Relaxed structures from a DFT study of interstitial C at the C core of the basal 30° Shockley partial in SiC (P63mc)

They can include metastable forms and reference structures, such as a clean host or a free molecule. Learned potentials proposed many of the starting structures, and made any amorphous part.

The defect in the dipole's cell (C449Si448), relaxed in r2SCAN:
897
Lattice="19.1785 -20.1684 -0.681 18.2296 20.1684 0.7312 0 0 12.3107" pbc="T T T"
Si 20.818 -2.199 0.132
C 15.389 -0.329 0.081
Si 11.888 0.31 0.114
C 17.267 -17.956 0.192
Si 20.831 -17.331 0.196
C 20.885 -15.44 0.25
C 20.898 -5.352 0.242
Si 19.106 -4.728 0.228
C 19.053 -2.833 0.157
C 24.432 -2.799 0.185
Si 15.488 -2.22 0.19
Si 26.208 -2.137 0.196
C 10.249 -0.471 0.211
C 15.551 -15.435 0.285
Si 19.111 -14.808 0.26
C 19.14 -12.912 0.291
C 24.499 -12.922 0.315
Si 15.584 -12.288 0.324
Si 20.923 -12.287 0.292
C 15.593 -10.404 0.324
C 20.932 -10.396 0.302
Si 17.369 -9.772 0.302
Si 22.713 -9.761 0.324
C 17.362 -7.879 0.284
C 22.706 -7.86 0.317
Si 15.582 -7.261 0.298
Si 20.919 -7.243 0.283
C 15.562 -5.375 0.27
Si 13.781 -4.756 0.309
Si 24.473 -4.695 0.278
C 13.738 -2.86 0.271
C 13.805 -12.904 0.364
C 10.257 -10.392 0.426
C 26.287 -10.402 0.385
Si 12.037 -9.775 0.375
C 12.034 -7.893 0.355
Si 10.254 -7.283 0.415
Si 26.285 -7.21 0.392
C 10.252 -5.409 0.423
C 26.281 -5.299 0.358
Si 10.224 -2.351 0.404
Si 28.07 -9.766 0.451
C 28.066 -7.854 0.477
Si 8.475 -4.786 0.501
Si 29.895 -4.698 0.543
C 31.672 -5.35 0.596
C 8.474 -2.912 0.569
C 29.939 -2.801 0.603
Si 5.013 -2.221 0.642
C 3.227 -2.841 0.664
Si 31.752 -2.191 0.69
Si 8.607 0.27 0.738
C 5.077 -0.322 0.751
C 31.878 -0.297 0.836
Si 3.323 0.314 0.776
Si 35.418 0.321 0.838
Si 30.141 0.344 0.91
C 3.422 2.206 0.875
Si 7.035 2.802 0.947
C 8.833 2.13 1.011
C 30.201 2.242 1.025
Si 33.737 2.845 0.961
C 7.085 4.694 1
Si 5.297 5.344 0.967
Si 7.11 7.863 1.042
Si 28.479 2.971 1.142
Si 10.697 5.298 1.125
Si 32.016 5.374 1.069
C 10.689 7.213 1.125
C 28.49 4.827 1.163
Si 26.709 5.42 1.24
C 26.708 7.297 1.231
Si 12.473 7.856 1.207
Si 28.487 7.904 1.172
C 12.464 9.755 1.216
Si 24.926 10.399 1.227
C 24.929 12.28 1.222
Si 12.472 12.924 1.248
C 24.998 2.253 1.315
C 12.499 4.691 1.261
C 23.182 4.753 1.322
Si 16.079 5.352 1.327
Si 21.405 5.373 1.342
C 16.053 7.248 1.283
C 21.384 7.265 1.309
Si 17.829 7.878 1.304
Si 23.154 7.897 1.284
C 17.818 9.767 1.292
C 23.149 9.777 1.265
Si 14.249 10.391 1.262
Si 19.597 10.401 1.292
C 14.253 12.292 1.282
C 19.603 12.294 1.299
Si 17.828 12.917 1.308
Si 23.16 12.913 1.268
C 17.852 14.806 1.339
C 23.177 14.797 1.297
Si 16.081 15.439 1.338
Si 21.413 15.435 1.336
Si 25.073 0.353 1.437
C 14.344 2.191 1.424
C 19.707 2.216 1.427
Si 12.529 2.798 1.359
Si 17.92 2.838 1.426
Si 23.224 2.865 1.371
C 17.866 4.727 1.358
C 16.131 17.335 1.4
Si 17.921 17.965 1.417
C 23.343 -0.297 1.525
Si 19.808 0.321 1.533
C 17.999 19.86 1.496
C 18.059 -0.321 1.571
Si 14.475 0.296 1.612
C 19.928 -17.958 1.721
Si 18.163 -17.328 1.739
C 16.395 -2.846 1.728
C 21.731 -2.822 1.694
Si 18.151 -2.21 1.683
Si 23.501 -2.181 1.688
C 12.71 -0.353 1.715
C 18.213 -15.439 1.794
Si 16.444 -14.805 1.824
Si 21.788 -14.811 1.799
C 21.817 -12.913 1.829
Si 18.25 -12.289 1.834
C 18.26 -10.401 1.839
Si 20.038 -9.766 1.838
C 14.698 -7.885 1.846
C 20.031 -7.871 1.824
Si 18.248 -7.252 1.816
C 18.227 -5.364 1.779
C 23.582 -5.334 1.819
Si 16.442 -4.74 1.791
Si 21.783 -4.717 1.774
C 27.206 -2.721 1.816
Si 12.835 -2.242 1.811
C 16.47 -12.913 1.854
Si 12.923 -12.276 1.913
Si 23.604 -12.291 1.852
C 12.928 -10.399 1.905
C 23.609 -10.394 1.869
Si 14.704 -9.774 1.866
Si 25.393 -9.758 1.914
C 25.388 -7.847 1.92
Si 12.918 -7.273 1.882
Si 23.598 -7.229 1.861
C 12.904 -5.391 1.867
Si 27.191 -4.654 1.904
Si 9.364 -9.776 1.973
C 9.362 -7.9 1.96
Si 7.588 -7.279 2.022
Si 28.965 -7.223 2.034
C 7.594 -5.406 2.047
Si 11.126 -4.778 1.955
C 11.091 -2.88 1.978
C 28.975 -5.317 2.051
Si 5.835 -4.75 2.107
Si 7.644 -2.262 2.137
Si 29.051 -2.159 2.144
Si 32.581 -4.721 2.159
C 5.864 -2.857 2.171
C 32.631 -2.825 2.227
Si 2.349 -2.208 2.214
Si 34.43 -2.2 2.266
C 7.755 -0.363 2.261
C 2.417 -0.312 2.293
Si 0.663 0.32 2.316
Si 5.988 0.294 2.304
Si 27.635 0.55 2.347
C 34.518 -0.305 2.365
Si 32.76 0.33 2.402
Si 4.334 2.827 2.434
C 29.273 -0.293 2.454
C 6.112 2.183 2.452
C 32.843 2.219 2.496
C 4.389 4.718 2.49
Si 9.78 2.735 2.633
Si 31.091 2.861 2.566
C 9.79 4.65 2.631
C 31.124 4.75 2.614
Si 7.999 5.314 2.563
C 8.007 7.225 2.586
C 27.619 2.369 2.705
Si 29.369 5.418 2.694
C 29.376 7.294 2.703
Si 9.792 7.852 2.654
C 9.787 9.757 2.68
Si 11.569 10.395 2.746
Si 25.851 2.918 2.825
C 25.827 4.791 2.798
Si 13.398 5.334 2.801
Si 24.054 5.397 2.844
C 13.376 7.235 2.761
C 18.722 7.257 2.85
C 24.043 7.282 2.821
Si 15.156 7.869 2.811
Si 20.494 7.886 2.846
Si 25.817 7.903 2.777
C 15.144 9.761 2.807
C 20.486 9.772 2.829
C 25.815 9.776 2.758
Si 16.926 10.396 2.829
Si 22.262 10.404 2.808
C 11.569 12.302 2.772
C 16.932 12.293 2.842
C 22.268 12.292 2.809
Si 15.153 12.917 2.83
Si 20.496 12.917 2.838
C 11.606 2.136 2.894
C 22.357 2.23 2.929
C 15.193 4.716 2.868
C 20.528 4.737 2.893
Si 18.747 5.362 2.889
C 15.177 14.809 2.862
C 20.517 14.804 2.869
Si 18.749 15.437 2.887
C 18.795 17.331 2.945
C 26.054 -0.247 2.99
Si 22.447 0.336 3.045
C 17.042 2.207 2.975
Si 15.243 2.826 2.95
Si 20.578 2.848 2.951
C 15.422 -0.335 3.137
C 20.702 -0.311 3.091
Si 17.161 0.311 3.091
C 19.053 -2.834 3.237
Si 20.816 -2.198 3.212
C 17.267 -17.956 3.269
Si 20.829 -17.33 3.273
C 20.884 -15.44 3.328
Si 19.11 -14.807 3.338
C 15.568 -5.379 3.345
C 20.897 -5.353 3.32
Si 19.106 -4.729 3.307
C 13.755 -2.872 3.333
C 24.448 -2.787 3.261
Si 15.5 -2.224 3.259
Si 26.236 -2.117 3.28
Si 11.798 0.25 3.292
C 15.551 -15.434 3.362
C 13.806 -12.905 3.441
C 19.139 -12.912 3.368
C 24.498 -12.921 3.392
Si 15.584 -12.289 3.401
Si 20.924 -12.288 3.369
C 15.593 -10.405 3.399
C 20.932 -10.397 3.38
Si 17.37 -9.772 3.379
Si 22.713 -9.762 3.402
C 12.034 -7.897 3.432
C 17.364 -7.88 3.36
C 22.706 -7.861 3.395
Si 15.585 -7.263 3.375
Si 20.919 -7.243 3.362
C 26.283 -5.299 3.434
Si 13.789 -4.763 3.383
Si 24.479 -4.689 3.355
C 10.256 -10.392 3.504
C 26.287 -10.402 3.462
Si 12.037 -9.778 3.451
Si 28.07 -9.766 3.529
Si 10.252 -7.296 3.486
Si 26.285 -7.21 3.469
C 10.246 -5.429 3.494
C 28.067 -7.854 3.554
Si 8.476 -4.796 3.584
Si 29.893 -4.699 3.626
Si 10.233 -2.33 3.596
C 31.672 -5.35 3.675
C 8.473 -2.921 3.651
C 3.212 -2.844 3.74
C 29.935 -2.803 3.693
Si 4.988 -2.221 3.724
Si 31.747 -2.187 3.774
C 5.057 -0.325 3.808
Si 3.312 0.314 3.842
C 31.859 -0.293 3.933
Si 8.582 0.261 3.865
Si 35.419 0.322 3.915
Si 30.101 0.352 4.005
C 3.419 2.205 3.952
Si 7.03 2.806 4.029
Si 33.737 2.846 4.038
Si 5.296 5.346 4.045
C 10.215 -0.512 4.15
C 8.808 2.139 4.095
C 30.204 2.24 4.109
C 7.08 4.698 4.078
Si 32.017 5.374 4.146
Si 7.11 7.863 4.12
Si 28.473 2.927 4.229
C 28.485 4.802 4.245
Si 10.701 5.301 4.199
C 10.691 7.215 4.202
Si 28.487 7.905 4.25
C 12.504 4.69 4.329
Si 26.711 5.414 4.318
C 26.709 7.293 4.309
Si 12.474 7.856 4.283
C 12.465 9.756 4.294
C 23.149 9.776 4.342
Si 14.249 10.392 4.339
Si 24.926 10.398 4.304
C 24.927 12.279 4.299
Si 12.472 12.924 4.326
Si 23.158 12.908 4.345
C 24.998 2.262 4.39
Si 12.54 2.797 4.423
Si 23.224 2.866 4.446
C 17.866 4.727 4.436
C 23.182 4.754 4.399
Si 16.079 5.351 4.405
Si 21.405 5.374 4.419
C 16.053 7.247 4.361
C 21.383 7.265 4.387
Si 17.829 7.878 4.382
Si 23.153 7.897 4.361
C 17.818 9.767 4.37
Si 19.597 10.4 4.37
C 14.253 12.292 4.36
C 19.603 12.293 4.377
Si 17.828 12.916 4.386
C 17.852 14.806 4.417
C 23.171 14.791 4.374
Si 16.081 15.439 4.416
Si 21.407 15.431 4.413
Si 25.113 0.37 4.498
C 14.36 2.191 4.493
C 19.707 2.216 4.506
Si 17.92 2.837 4.504
C 16.131 17.334 4.477
Si 17.92 17.964 4.494
C 23.363 -0.288 4.587
Si 19.804 0.321 4.614
C 17.998 19.86 4.573
C 12.852 -0.37 4.744
C 18.053 -0.32 4.655
Si 14.544 0.296 4.66
C 19.927 -17.958 4.799
Si 18.163 -17.328 4.817
C 16.393 -2.845 4.809
C 21.735 -2.819 4.769
Si 18.15 -2.209 4.763
Si 23.506 -2.173 4.761
C 18.213 -15.439 4.872
Si 16.444 -14.805 4.902
Si 21.786 -14.809 4.877
C 16.469 -12.912 4.932
C 21.816 -12.912 4.907
Si 18.25 -12.289 4.912
Si 23.604 -12.292 4.93
C 18.26 -10.401 4.917
C 23.61 -10.395 4.948
Si 14.708 -9.779 4.944
Si 20.038 -9.767 4.916
C 14.708 -7.896 4.923
C 20.031 -7.871 4.902
Si 18.248 -7.253 4.894
Si 23.598 -7.229 4.937
C 12.931 -5.424 4.942
C 18.226 -5.365 4.857
C 23.583 -5.334 4.893
Si 16.442 -4.74 4.869
Si 21.785 -4.715 4.851
C 27.197 -2.731 4.897
Si 12.879 -2.268 4.877
Si 12.924 -12.276 4.99
C 12.929 -10.399 4.983
Si 25.393 -9.758 4.992
C 9.362 -7.9 5.039
C 25.388 -7.846 4.997
Si 12.931 -7.291 4.959
Si 11.156 -4.846 5.015
Si 27.188 -4.657 4.982
C 11.171 -3.016 5.016
Si 9.364 -9.777 5.052
Si 7.587 -7.282 5.1
Si 28.965 -7.224 5.112
C 7.588 -5.409 5.124
C 28.973 -5.321 5.13
Si 5.826 -4.757 5.183
Si 32.583 -4.723 5.237
C 5.838 -2.87 5.244
Si 7.6 -2.256 5.2
Si 29.022 -2.147 5.223
C 32.636 -2.827 5.303
Si 2.345 -2.208 5.294
Si 34.433 -2.201 5.343
C 7.605 -0.361 5.309
C 2.42 -0.312 5.372
C 34.525 -0.306 5.441
Si 0.663 0.319 5.395
Si 5.917 0.302 5.375
C 29.161 -0.262 5.515
Si 32.772 0.331 5.471
C 6.096 2.189 5.53
Si 4.327 2.833 5.513
C 32.847 2.221 5.573
Si 31.095 2.863 5.64
C 4.385 4.722 5.567
Si 8.002 5.312 5.638
Si 9.8 2.74 5.691
C 9.797 4.654 5.705
C 31.126 4.751 5.691
C 8.008 7.224 5.664
Si 9.793 7.852 5.731
C 27.59 2.372 5.778
Si 29.371 5.42 5.763
C 13.375 7.233 5.838
C 29.377 7.295 5.777
C 9.787 9.757 5.757
C 25.815 9.775 5.835
Si 11.57 10.395 5.823
C 11.569 12.302 5.85
C 10.245 -0.522 5.909
Si 25.837 2.929 5.9
C 15.192 4.715 5.946
C 25.821 4.798 5.877
Si 13.397 5.332 5.877
Si 24.05 5.4 5.922
C 18.722 7.256 5.927
C 24.041 7.284 5.898
Si 15.155 7.868 5.888
Si 20.494 7.885 5.924
Si 25.817 7.902 5.853
C 15.144 9.761 5.884
C 20.486 9.771 5.907
Si 16.926 10.396 5.906
Si 22.262 10.403 5.887
C 16.932 12.292 5.92
C 22.267 12.291 5.888
Si 15.153 12.916 5.908
Si 20.495 12.916 5.916
C 15.179 14.808 5.94
C 20.515 14.802 5.948
C 25.947 -0.285 6.046
C 11.641 2.155 5.953
C 22.361 2.23 6.007
Si 15.242 2.825 6.027
Si 20.58 2.848 6.03
C 20.529 4.736 5.971
Si 18.747 5.362 5.967
Si 18.748 15.437 5.966
C 18.792 17.331 6.024
Si 22.459 0.336 6.115
Si 27.589 0.554 6.142
C 17.04 2.207 6.055
C 15.411 -0.331 6.233
C 20.71 -0.31 6.167
Si 11.875 0.263 6.19
Si 17.155 0.312 6.182
C 17.266 -17.956 6.348
C 19.055 -2.833 6.314
C 24.432 -2.799 6.34
Si 15.5 -2.221 6.343
Si 20.819 -2.198 6.289
Si 20.828 -17.33 6.352
C 15.55 -15.434 6.441
C 20.884 -15.44 6.405
Si 19.11 -14.807 6.416
C 19.14 -12.912 6.446
Si 20.924 -12.288 6.447
C 17.364 -7.88 6.439
Si 20.919 -7.243 6.439
C 15.568 -5.378 6.425
C 20.898 -5.353 6.397
Si 19.107 -4.728 6.384
Si 24.473 -4.695 6.433
C 13.754 -2.868 6.422
Si 26.208 -2.137 6.352
C 13.805 -12.905 6.519
C 24.501 -12.925 6.47
Si 15.584 -12.289 6.48
C 15.593 -10.406 6.48
C 20.932 -10.397 6.458
C 26.288 -10.402 6.54
Si 12.037 -9.778 6.53
Si 17.369 -9.772 6.457
Si 22.713 -9.761 6.479
C 12.034 -7.898 6.51
C 22.707 -7.86 6.473
Si 15.585 -7.263 6.453
Si 26.285 -7.21 6.547
C 26.281 -5.299 6.514
Si 13.788 -4.762 6.462
Si 10.256 -2.335 6.487
C 10.257 -10.394 6.582
Si 28.07 -9.766 6.606
C 28.066 -7.854 6.632
Si 10.252 -7.296 6.568
C 10.248 -5.43 6.568
Si 8.479 -4.793 6.649
Si 29.895 -4.698 6.699
C 8.486 -2.912 6.686
Si 8.658 0.242 6.75
C 31.673 -5.35 6.752
C 3.21 -2.845 6.82
C 29.939 -2.801 6.759
Si 4.985 -2.223 6.804
Si 31.753 -2.191 6.845
C 5.047 -0.327 6.899
Si 3.307 0.314 6.931
C 31.879 -0.297 6.992
Si 35.417 0.321 6.994
C 3.418 2.205 7.031
Si 30.141 0.344 7.065
C 8.848 2.111 7.149
Si 7.047 2.787 7.096
Si 33.737 2.846 7.117
Si 5.301 5.34 7.121
C 30.201 2.242 7.181
C 7.09 4.686 7.153
Si 32.016 5.374 7.225
Si 7.111 7.863 7.196
Si 28.479 2.971 7.297
C 28.49 4.827 7.318
Si 10.701 5.303 7.277
C 10.691 7.216 7.279
Si 28.487 7.902 7.328
C 12.502 4.693 7.409
Si 26.709 5.42 7.396
C 16.053 7.248 7.439
C 26.708 7.296 7.387
Si 12.474 7.857 7.361
Si 23.153 7.896 7.44
C 12.465 9.756 7.371
C 17.818 9.767 7.448
C 23.148 9.775 7.421
Si 14.249 10.392 7.417
Si 19.597 10.4 7.448
Si 24.925 10.396 7.382
C 14.253 12.292 7.437
C 24.926 12.275 7.376
Si 12.472 12.924 7.403
Si 23.157 12.907 7.424
C 24.998 2.253 7.471
Si 12.537 2.8 7.498
Si 23.224 2.865 7.527
C 17.866 4.727 7.514
C 23.182 4.753 7.478
Si 16.079 5.351 7.482
Si 21.404 5.373 7.498
C 21.383 7.265 7.465
Si 17.829 7.878 7.46
C 19.603 12.293 7.455
Si 17.828 12.916 7.464
C 17.852 14.806 7.496
C 23.17 14.79 7.454
Si 16.08 15.439 7.495
Si 21.407 15.43 7.492
Si 25.074 0.353 7.593
C 14.349 2.192 7.572
C 19.707 2.216 7.583
Si 17.919 2.838 7.582
C 16.13 17.334 7.556
Si 17.92 17.964 7.574
C 18.058 -0.32 7.732
C 23.343 -0.297 7.682
Si 14.472 0.297 7.738
Si 19.807 0.321 7.691
C 17.997 19.86 7.654
Si 18.152 -2.209 7.841
Si 23.502 -2.181 7.845
C 12.702 -0.352 7.814
C 19.927 -17.958 7.877
Si 18.163 -17.328 7.895
C 18.213 -15.439 7.949
C 18.227 -5.364 7.935
Si 16.443 -4.739 7.947
Si 21.783 -4.717 7.93
C 16.396 -2.845 7.887
C 21.731 -2.822 7.85
Si 12.836 -2.245 7.948
Si 16.444 -14.805 7.979
Si 21.789 -14.812 7.953
C 16.47 -12.913 8.01
C 21.817 -12.914 7.984
Si 18.25 -12.289 7.99
Si 23.605 -12.292 8.006
C 18.26 -10.401 7.995
C 23.609 -10.395 8.024
Si 14.704 -9.774 8.022
Si 20.038 -9.767 7.994
C 14.699 -7.886 8.001
C 20.031 -7.871 7.98
Si 12.919 -7.275 8.036
Si 18.248 -7.252 7.971
Si 23.598 -7.229 8.016
C 12.907 -5.394 8.018
C 23.582 -5.334 7.975
C 27.206 -2.721 7.971
Si 12.923 -12.276 8.069
C 12.928 -10.4 8.061
Si 9.364 -9.777 8.13
Si 25.393 -9.758 8.069
C 9.362 -7.901 8.117
C 25.388 -7.847 8.075
Si 11.129 -4.784 8.079
Si 27.191 -4.654 8.059
C 11.097 -2.891 8.064
Si 7.587 -7.283 8.174
Si 28.965 -7.223 8.189
C 7.592 -5.412 8.193
C 28.975 -5.317 8.206
Si 5.834 -4.753 8.258
Si 32.581 -4.721 8.315
C 5.861 -2.86 8.313
Si 7.642 -2.27 8.256
Si 29.051 -2.159 8.299
C 7.753 -0.369 8.321
C 32.631 -2.825 8.383
Si 2.349 -2.208 8.376
Si 34.43 -2.201 8.423
Si 5.984 0.29 8.421
C 2.416 -0.312 8.454
C 34.518 -0.305 8.522
Si 0.663 0.319 8.474
Si 27.635 0.55 8.503
C 29.273 -0.293 8.61
Si 32.76 0.33 8.558
C 6.117 2.178 8.601
Si 4.336 2.825 8.587
C 4.391 4.717 8.644
C 32.843 2.219 8.651
Si 31.091 2.861 8.722
Si 8.002 5.313 8.714
C 8.008 7.224 8.741
Si 9.794 2.737 8.766
C 9.794 4.652 8.78
C 31.124 4.75 8.77
Si 29.369 5.418 8.85
Si 9.793 7.852 8.809
C 9.787 9.757 8.835
C 27.619 2.369 8.861
C 13.376 7.235 8.915
C 29.376 7.295 8.859
Si 25.817 7.903 8.932
C 25.815 9.776 8.914
Si 11.57 10.394 8.901
C 11.569 12.302 8.927
C 11.628 2.166 9.038
Si 25.851 2.918 8.98
C 15.191 4.715 9.023
C 20.527 4.737 9.049
C 25.827 4.791 8.953
Si 13.397 5.335 8.954
Si 18.746 5.362 9.045
Si 24.054 5.397 9
C 18.721 7.256 9.005
C 24.043 7.282 8.976
Si 15.155 7.869 8.966
Si 20.494 7.885 9.001
C 15.144 9.761 8.962
C 20.486 9.771 8.985
Si 16.926 10.396 8.984
Si 22.262 10.403 8.965
C 16.932 12.292 8.998
C 22.268 12.292 8.968
Si 15.153 12.916 8.986
Si 20.496 12.916 8.995
C 15.178 14.809 9.018
C 20.517 14.803 9.027
Si 18.749 15.437 9.044
C 26.054 -0.247 9.146
C 17.038 2.207 9.131
C 22.357 2.23 9.085
Si 15.241 2.825 9.104
Si 20.577 2.848 9.108
C 18.795 17.331 9.103
C 20.7 -0.311 9.248
Si 17.145 0.311 9.247
Si 22.446 0.336 9.202
C 15.393 -0.331 9.291
C 17.267 -17.956 9.425
Si 20.832 -17.331 9.428
C 19.051 -2.833 9.394
C 24.449 -2.787 9.417
Si 15.49 -2.221 9.412
Si 20.815 -2.198 9.368
Si 26.236 -2.117 9.436
Si 11.843 0.295 9.358
C 15.551 -15.434 9.518
C 20.885 -15.441 9.482
Si 19.111 -14.808 9.493
C 19.14 -12.913 9.524
C 24.499 -12.922 9.548
Si 20.924 -12.288 9.524
C 20.932 -10.397 9.535
Si 17.369 -9.772 9.534
C 17.363 -7.879 9.516
Si 15.583 -7.261 9.53
Si 20.918 -7.243 9.517
C 15.563 -5.375 9.5
C 20.897 -5.353 9.476
Si 13.782 -4.757 9.537
Si 19.105 -4.728 9.463
Si 24.479 -4.689 9.51
C 13.741 -2.862 9.485
C 13.806 -12.904 9.597
Si 15.584 -12.289 9.556
C 15.593 -10.405 9.555
C 26.288 -10.402 9.618
Si 12.037 -9.776 9.607
Si 22.713 -9.762 9.557
C 12.035 -7.894 9.587
C 22.706 -7.861 9.551
Si 10.254 -7.286 9.64
Si 26.285 -7.21 9.624
C 10.251 -5.413 9.642
C 26.283 -5.299 9.59
C 10.257 -10.391 9.66
Si 28.071 -9.766 9.684
C 28.067 -7.854 9.709
Si 8.469 -4.802 9.728
Si 10.207 -2.377 9.665
C 31.672 -5.35 9.83
Si 29.893 -4.699 9.781
C 8.457 -2.941 9.759
C 29.935 -2.803 9.849
C 3.227 -2.841 9.897
Si 5.015 -2.222 9.887
Si 31.747 -2.187 9.93
C 10.244 -0.526 9.86
Si 8.542 0.288 9.908
C 5.083 -0.322 9.956
Si 3.326 0.313 9.996
C 31.858 -0.293 10.088
Si 35.42 0.322 10.072
C 3.424 2.205 10.106
Si 30.101 0.352 10.16
C 8.826 2.134 10.229
Si 7.032 2.807 10.177
Si 33.737 2.846 10.194
C 7.084 4.696 10.23
Si 5.298 5.345 10.199
C 30.204 2.24 10.265
Si 32.017 5.374 10.302
Si 7.111 7.863 10.274
Si 28.473 2.928 10.384
C 28.485 4.802 10.4
Si 10.7 5.3 10.354
C 10.689 7.214 10.357
Si 12.473 7.855 10.439
Si 28.487 7.906 10.406
C 12.464 9.755 10.449
C 24.998 2.262 10.545
C 12.504 4.699 10.486
Si 26.712 5.415 10.474
C 16.052 7.247 10.517
C 21.384 7.266 10.542
C 26.709 7.294 10.465
Si 17.828 7.877 10.537
Si 23.154 7.897 10.517
C 17.818 9.766 10.525
C 23.15 9.777 10.498
Si 14.249 10.391 10.495
Si 19.597 10.4 10.526
Si 24.926 10.4 10.46
C 14.253 12.292 10.515
C 19.603 12.293 10.533
C 24.929 12.281 10.455
Si 12.472 12.924 10.481
Si 17.828 12.916 10.542
Si 23.16 12.913 10.502
C 23.178 14.796 10.532
Si 12.543 2.812 10.579
Si 23.224 2.866 10.602
C 17.864 4.726 10.592
C 23.182 4.754 10.554
Si 16.077 5.35 10.561
Si 21.405 5.374 10.575
C 17.853 14.806 10.573
Si 16.081 15.439 10.572
Si 21.414 15.434 10.569
C 16.132 17.334 10.633
C 23.363 -0.288 10.742
Si 25.113 0.37 10.653
C 14.355 2.195 10.65
C 19.704 2.216 10.662
Si 17.916 2.836 10.66
Si 17.922 17.964 10.652
C 18 19.86 10.732
C 18.041 -0.32 10.809
Si 14.508 0.298 10.821
Si 19.797 0.32 10.769
C 21.735 -2.819 10.925
Si 18.143 -2.209 10.918
Si 23.506 -2.173 10.917
C 12.787 -0.35 10.907
C 19.93 -17.959 10.954
Si 18.164 -17.329 10.972
C 18.214 -15.439 11.027
Si 21.786 -14.808 11.032
Si 18.246 -7.252 11.049
C 18.223 -5.363 11.013
C 23.583 -5.334 11.049
Si 16.436 -4.737 11.025
Si 21.785 -4.716 11.007
C 16.382 -2.842 10.964
Si 12.861 -2.254 11.032
Si 16.444 -14.805 11.057
C 16.47 -12.912 11.088
C 21.816 -12.911 11.062
Si 12.924 -12.275 11.146
Si 18.25 -12.289 11.068
Si 23.604 -12.291 11.085
C 12.929 -10.397 11.139
C 18.259 -10.401 11.073
C 23.61 -10.394 11.102
Si 14.707 -9.777 11.099
Si 20.038 -9.767 11.071
Si 25.393 -9.758 11.147
C 14.705 -7.892 11.079
C 20.03 -7.871 11.057
Si 12.928 -7.285 11.115
Si 23.598 -7.229 11.092
C 12.924 -5.415 11.097
Si 27.188 -4.657 11.137
C 27.197 -2.731 11.052
Si 9.366 -9.771 11.208
C 9.366 -7.891 11.195
C 25.388 -7.846 11.153
Si 11.15 -4.824 11.172
C 11.162 -2.98 11.168
C 9.883 -0.92 11.2
Si 7.589 -7.277 11.256
Si 28.965 -7.224 11.267
C 7.595 -5.406 11.28
C 28.973 -5.321 11.285
Si 5.841 -4.737 11.339
Si 7.704 -2.214 11.345
Si 32.583 -4.723 11.392
C 5.888 -2.85 11.4
Si 29.022 -2.147 11.378
C 32.636 -2.828 11.458
Si 2.357 -2.208 11.45
Si 34.432 -2.201 11.498
C 2.434 -0.311 11.528
C 7.653 -0.315 11.474
Si 5.934 0.318 11.528
C 34.525 -0.306 11.596
Si 0.672 0.318 11.55
Si 32.772 0.331 11.626
C 29.161 -0.262 11.671
C 6.099 2.201 11.683
C 32.847 2.221 11.728
Si 4.328 2.838 11.666
C 4.385 4.726 11.722
Si 31.095 2.863 11.796
C 31.126 4.751 11.846
Si 8 5.313 11.794
C 8.007 7.224 11.819
C 27.59 2.372 11.934
Si 9.796 2.735 11.854
C 9.793 4.649 11.86
Si 29.371 5.42 11.919
C 29.377 7.296 11.933
Si 9.792 7.851 11.887
C 9.787 9.757 11.913
C 25.821 4.798 12.033
Si 13.395 5.332 12.037
C 13.375 7.233 11.995
Si 15.155 7.868 12.044
Si 25.818 7.904 12.009
C 15.144 9.761 12.04
C 25.817 9.779 11.991
Si 11.569 10.394 11.979
Si 22.263 10.404 12.042
C 11.569 12.301 12.005
C 22.269 12.294 12.044
C 11.64 2.176 12.112
Si 25.837 2.929 12.055
C 15.19 4.715 12.103
C 20.529 4.736 12.125
Si 18.747 5.362 12.122
Si 24.051 5.401 12.077
C 18.722 7.256 12.083
C 24.042 7.285 12.054
Si 20.494 7.886 12.079
C 20.487 9.772 12.062
Si 16.926 10.396 12.062
C 16.932 12.292 12.075
Si 15.153 12.916 12.064
Si 20.497 12.917 12.072
C 15.178 14.808 12.095
C 20.519 14.805 12.103
Si 18.751 15.438 12.121
C 25.948 -0.285 12.202
C 17.036 2.207 12.212
C 22.36 2.23 12.162
Si 15.237 2.824 12.186
Si 20.579 2.848 12.184
C 18.799 17.333 12.179
C 20.708 -0.311 12.32
Si 17.143 0.311 12.337
Si 22.458 0.336 12.268
Si 27.589 0.554 12.297
